Relaxed structures from a DFT study of a single Co adatom on one layer of pseudomorphic Ru on Ta(110)

They can include metastable forms and reference structures, such as a clean host or a free molecule. Learned potentials proposed many of the starting structures, and made any amorphous part.

A clean slab (Ru16Ta48, net moment 11.5 μB), relaxed in r2SCAN+rVV10 with the first 32 atoms held:
64
Lattice="11.4114 0 0 -3.8038 10.7588 0 0 0 22.5" pbc="T T F"
Ta 0.001 0 2
Ta 2.853 0 2
Ta 5.706 0 2
Ta 8.559 0 2
Ta -0.951 2.689 2
Ta 1.902 2.689 2
Ta 4.755 2.689 2
Ta 7.608 2.689 2
Ta -1.901 5.379 2
Ta 0.951 5.379 2
Ta 3.804 5.379 2
Ta 6.657 5.379 2
Ta -2.852 8.069 2
Ta 0.001 8.069 2
Ta 2.853 8.069 2
Ta 5.706 8.069 2
Ta 0.951 1.344 4.329
Ta 3.804 1.344 4.329
Ta 6.657 1.344 4.329
Ta 9.51 1.344 4.329
Ta 0 4.034 4.329
Ta 2.853 4.034 4.329
Ta 5.706 4.034 4.329
Ta 8.559 4.034 4.329
Ta -0.951 6.724 4.329
Ta 1.902 6.724 4.329
Ta 4.755 6.724 4.329
Ta 7.608 6.724 4.329
Ta -1.901 9.414 4.329
Ta 0.951 9.414 4.329
Ta 3.804 9.414 4.329
Ta 6.657 9.414 4.329
Ta 0.001 0 6.667
Ta 2.853 0 6.667
Ta 5.706 0 6.667
Ta 8.559 0 6.667
Ta -0.951 2.689 6.667
Ta 1.902 2.689 6.667
Ta 4.755 2.689 6.667
Ta 7.608 2.689 6.667
Ta -1.901 5.379 6.667
Ta 0.951 5.379 6.667
Ta 3.804 5.379 6.667
Ta 6.657 5.379 6.667
Ta -2.852 8.069 6.667
Ta 0.001 8.069 6.667
Ta 2.853 8.069 6.667
Ta 5.706 8.069 6.667
Ru 0.951 1.344 8.601
Ru 3.804 1.344 8.601
Ru 6.657 1.344 8.601
Ru 9.51 1.344 8.601
Ru 0 4.034 8.601
Ru 2.853 4.034 8.601
Ru 5.706 4.034 8.601
Ru 8.559 4.034 8.601
Ru -0.951 6.724 8.601
Ru 1.902 6.724 8.601
Ru 4.755 6.724 8.601
Ru 7.608 6.724 8.601
Ru -1.901 9.414 8.601
Ru 0.951 9.414 8.601
Ru 3.804 9.414 8.601
Ru 6.657 9.414 8.601

A clean slab (Ru16Ta48), relaxed in PBEsol with the first 32 atoms held:
64
Lattice="11.3674 0 0 -3.7891 10.7173 0 0 0 22.4132" pbc="T T F"
Ta 0.001 0 1.992
Ta 2.842 0 1.992
Ta 5.684 0 1.992
Ta 8.526 0 1.992
Ta -0.947 2.679 1.992
Ta 1.895 2.679 1.992
Ta 4.737 2.679 1.992
Ta 7.579 2.679 1.992
Ta -1.894 5.358 1.992
Ta 0.948 5.358 1.992
Ta 3.79 5.358 1.992
Ta 6.632 5.358 1.992
Ta -2.841 8.038 1.992
Ta 0.001 8.038 1.992
Ta 2.842 8.038 1.992
Ta 5.684 8.038 1.992
Ta 0.948 1.339 4.313
Ta 3.79 1.339 4.313
Ta 6.631 1.339 4.313
Ta 9.473 1.339 4.313
Ta 0.001 4.019 4.313
Ta 2.842 4.019 4.313
Ta 5.684 4.019 4.313
Ta 8.526 4.019 4.313
Ta -0.947 6.698 4.313
Ta 1.895 6.698 4.313
Ta 4.737 6.698 4.313
Ta 7.579 6.698 4.313
Ta -1.894 9.377 4.313
Ta 0.948 9.377 4.313
Ta 3.79 9.377 4.313
Ta 6.632 9.377 4.313
Ta 0.001 0 6.642
Ta 2.842 0 6.642
Ta 5.684 0 6.642
Ta 8.526 0 6.642
Ta -0.947 2.679 6.642
Ta 1.895 2.679 6.642
Ta 4.737 2.679 6.642
Ta 7.579 2.679 6.642
Ta -1.894 5.358 6.642
Ta 0.948 5.358 6.642
Ta 3.79 5.358 6.642
Ta 6.632 5.358 6.642
Ta -2.841 8.038 6.642
Ta 0.001 8.038 6.642
Ta 2.842 8.038 6.642
Ta 5.684 8.038 6.642
Ru 0.948 1.339 8.557
Ru 3.79 1.339 8.557
Ru 6.631 1.339 8.557
Ru 9.473 1.339 8.557
Ru 0.001 4.019 8.557
Ru 2.842 4.019 8.557
Ru 5.684 4.019 8.557
Ru 8.526 4.019 8.557
Ru -0.947 6.698 8.557
Ru 1.895 6.698 8.557
Ru 4.737 6.698 8.557
Ru 7.579 6.698 8.557
Ru -1.894 9.377 8.557
Ru 0.948 9.377 8.557
Ru 3.79 9.377 8.557
Ru 6.632 9.377 8.557

A clean slab (Ru16Ta48), relaxed in PBEsol with the first 32 atoms held:
64
Lattice="11.3674 0 0 -3.7891 10.7173 0 0 0 22.4132" pbc="T T F"
Ta 0.001 -0.001 1.992
Ta 2.843 -0.001 1.992
Ta 5.684 -0.001 1.992
Ta 8.526 -0.001 1.992
Ta -0.947 2.679 1.992
Ta 1.895 2.679 1.992
Ta 4.737 2.679 1.992
Ta 7.579 2.679 1.992
Ta -1.894 5.358 1.992
Ta 0.948 5.358 1.992
Ta 3.79 5.358 1.992
Ta 6.632 5.358 1.992
Ta -2.841 8.037 1.992
Ta 0.001 8.037 1.992
Ta 2.843 8.037 1.992
Ta 5.684 8.037 1.992
Ta 0.948 1.339 4.313
Ta 3.79 1.339 4.313
Ta 6.632 1.339 4.313
Ta 9.474 1.339 4.313
Ta 0.001 4.018 4.313
Ta 2.843 4.018 4.313
Ta 5.685 4.018 4.313
Ta 8.526 4.018 4.313
Ta -0.947 6.698 4.313
Ta 1.895 6.698 4.313
Ta 4.737 6.698 4.313
Ta 7.579 6.698 4.313
Ta -1.894 9.377 4.313
Ta 0.948 9.377 4.313
Ta 3.79 9.377 4.313
Ta 6.632 9.377 4.313
Ta -0.947 2.679 6.584
Ta 1.895 2.679 6.584
Ta 4.737 2.679 6.584
Ta 7.579 2.679 6.584
Ta -2.841 8.037 6.584
Ta 0.001 8.037 6.584
Ta 2.843 8.037 6.584
Ta 5.684 8.037 6.584
Ta 0.001 -0.001 6.707
Ta 2.843 -0.001 6.707
Ta 5.684 -0.001 6.707
Ta 8.526 -0.001 6.707
Ta -1.894 5.358 6.707
Ta 0.948 5.358 6.707
Ta 3.79 5.358 6.707
Ta 6.632 5.358 6.707
Ru 1.082 1.431 8.564
Ru 3.924 1.431 8.564
Ru 6.766 1.431 8.564
Ru 9.607 1.431 8.564
Ru -0.133 3.927 8.564
Ru 2.709 3.927 8.564
Ru 5.551 3.927 8.564
Ru 8.393 3.927 8.564
Ru -0.813 6.789 8.564
Ru 2.029 6.789 8.564
Ru 4.871 6.789 8.564
Ru 7.713 6.789 8.564
Ru -2.027 9.286 8.564
Ru 0.814 9.286 8.564
Ru 3.656 9.286 8.564
Ru 6.498 9.286 8.564

A clean slab (Ru16Ta48), relaxed in RPBE with the first 32 atoms held:
64
Lattice="11.5673 0 0 -3.8558 10.9058 0 0 0 22.8073" pbc="T T F"
Ta 0.001 0 2.027
Ta 2.892 0 2.027
Ta 5.784 0 2.027
Ta 8.676 0 2.027
Ta -0.964 2.726 2.027
Ta 1.928 2.726 2.027
Ta 4.82 2.726 2.027
Ta 7.712 2.726 2.027
Ta -1.927 5.453 2.027
Ta 0.964 5.453 2.027
Ta 3.856 5.453 2.027
Ta 6.748 5.453 2.027
Ta -2.891 8.179 2.027
Ta 0.001 8.179 2.027
Ta 2.892 8.179 2.027
Ta 5.784 8.179 2.027
Ta 0.964 1.363 4.388
Ta 3.856 1.363 4.388
Ta 6.748 1.363 4.388
Ta 9.64 1.363 4.388
Ta 0 4.089 4.388
Ta 2.892 4.089 4.388
Ta 5.784 4.089 4.388
Ta 8.676 4.089 4.388
Ta -0.964 6.816 4.388
Ta 1.928 6.816 4.388
Ta 4.82 6.816 4.388
Ta 7.712 6.816 4.388
Ta -1.927 9.542 4.388
Ta 0.964 9.542 4.388
Ta 3.856 9.542 4.388
Ta 6.748 9.542 4.388
Ta 0.001 0 6.758
Ta 2.892 0 6.758
Ta 5.784 0 6.758
Ta 8.676 0 6.758
Ta -0.964 2.726 6.758
Ta 1.928 2.726 6.758
Ta 4.82 2.726 6.758
Ta 7.712 2.726 6.758
Ta -1.927 5.453 6.758
Ta 0.964 5.453 6.758
Ta 3.856 5.453 6.758
Ta 6.748 5.453 6.758
Ta -2.891 8.179 6.758
Ta 0.001 8.179 6.758
Ta 2.892 8.179 6.758
Ta 5.784 8.179 6.758
Ru 0.964 1.363 8.692
Ru 3.856 1.363 8.692
Ru 6.748 1.363 8.692
Ru 9.64 1.363 8.692
Ru 0 4.089 8.692
Ru 2.892 4.089 8.692
Ru 5.784 4.089 8.692
Ru 8.676 4.089 8.692
Ru -0.964 6.816 8.692
Ru 1.928 6.816 8.692
Ru 4.82 6.816 8.692
Ru 7.712 6.816 8.692
Ru -1.927 9.542 8.692
Ru 0.964 9.542 8.692
Ru 3.856 9.542 8.692
Ru 6.748 9.542 8.692

A clean slab (Ru16Ta48), relaxed in RPBE with the first 32 atoms held:
64
Lattice="11.5673 0 0 -3.8558 10.9058 0 0 0 22.8073" pbc="T T F"
Ta 0.001 -0.001 2.027
Ta 2.892 -0.001 2.027
Ta 5.784 -0.001 2.027
Ta 8.676 -0.001 2.027
Ta -0.963 2.726 2.027
Ta 1.928 2.726 2.027
Ta 4.82 2.726 2.027
Ta 7.712 2.726 2.027
Ta -1.927 5.452 2.027
Ta 0.964 5.452 2.027
Ta 3.856 5.452 2.027
Ta 6.748 5.452 2.027
Ta -2.891 8.179 2.027
Ta 0.001 8.179 2.027
Ta 2.892 8.179 2.027
Ta 5.784 8.179 2.027
Ta 0.965 1.363 4.388
Ta 3.856 1.363 4.388
Ta 6.748 1.363 4.388
Ta 9.64 1.363 4.388
Ta 0.001 4.089 4.388
Ta 2.892 4.089 4.388
Ta 5.784 4.089 4.388
Ta 8.676 4.089 4.388
Ta -0.963 6.816 4.388
Ta 1.928 6.816 4.388
Ta 4.82 6.816 4.388
Ta 7.712 6.816 4.388
Ta -1.927 9.542 4.388
Ta 0.965 9.542 4.388
Ta 3.856 9.542 4.388
Ta 6.748 9.542 4.388
Ta -0.963 2.726 6.705
Ta 1.928 2.726 6.705
Ta 4.82 2.726 6.705
Ta 7.712 2.726 6.705
Ta -2.891 8.179 6.705
Ta 0.001 8.179 6.705
Ta 2.892 8.179 6.705
Ta 5.784 8.179 6.705
Ta 0.001 -0.001 6.817
Ta 2.892 -0.001 6.817
Ta 5.784 -0.001 6.817
Ta 8.676 -0.001 6.817
Ta -1.927 5.452 6.817
Ta 0.964 5.452 6.817
Ta 3.856 5.452 6.817
Ta 6.748 5.452 6.817
Ru 1.098 1.441 8.698
Ru 3.99 1.441 8.698
Ru 6.881 1.441 8.698
Ru 9.773 1.441 8.698
Ru -0.133 4.011 8.698
Ru 2.759 4.011 8.698
Ru 5.651 4.011 8.698
Ru 8.543 4.011 8.698
Ru -0.83 6.894 8.698
Ru 2.062 6.894 8.698
Ru 4.954 6.894 8.698
Ru 7.845 6.894 8.698
Ru -2.061 9.464 8.698
Ru 0.831 9.464 8.698
Ru 3.723 9.464 8.698
Ru 6.615 9.464 8.698
